Relaxed structures from a DFT study of gaseous SnH2(OMe)2; name: dihydridodimethoxotin

They can include metastable forms and fragments. An ion may have rearranged or come apart. Learned potentials proposed many of the starting structures.

The neutral form of SnH2(OMe)2 (2 C, 8 H, 2 O and 1 Sn atoms, singlet), relaxed in ωB97X-D3(BJ):
13
pbc="F F F"
Sn -0.141 1.451 0.11
H -0.739 2.355 -1.196
H 0.291 2.244 1.546
C 2.043 -0.459 0.232
O 1.383 0.462 -0.616
H 2.882 -0.91 -0.324
H 1.374 -1.274 0.564
H 2.46 0.028 1.135
C -1.92 -0.804 -0.328
O -1.438 0.091 0.656
H -2.439 -0.279 -1.154
H -1.111 -1.415 -0.769
H -2.646 -1.488 0.144

The cation of SnH2(OMe)2 (2 C, 8 H, 2 O and 1 Sn atoms, charge +1, doublet), relaxed in ωB97X-D3(BJ):
13
pbc="F F F"
Sn 0.101 1.584 -0.346
H 0.17 2.21 -1.899
H 0.577 2.302 1.098
C 1.617 -1.161 -0.781
O 1.778 0.186 -0.592
H 2.294 -1.678 -0.061
H 2.113 -1.403 -1.754
H 0.575 -1.508 -0.737
C -1.866 -0.114 1.071
O -1.241 0.238 -0.174
H -1.315 0.27 1.947
H -2.892 0.284 1.091
H -1.911 -1.212 1.136

The anion of SnH2(OMe)2 (2 C, 8 H, 2 O and 1 Sn atoms, charge -1, doublet), relaxed in ωB97X-D3(BJ):
13
pbc="F F F"
Sn -0.049 0.756 0.494
H 1.4 -0.124 0.03
H 0.346 2.151 1.442
C -0.358 -1.797 2.07
O -0.327 -0.424 2.244
H -1.314 -2.167 1.63
H 0.457 -2.175 1.407
H -0.238 -2.32 3.045
C 0.016 1.203 -2.488
O -0.049 1.908 -1.297
H 0.275 1.881 -3.332
H 0.789 0.398 -2.481
H -0.947 0.71 -2.764
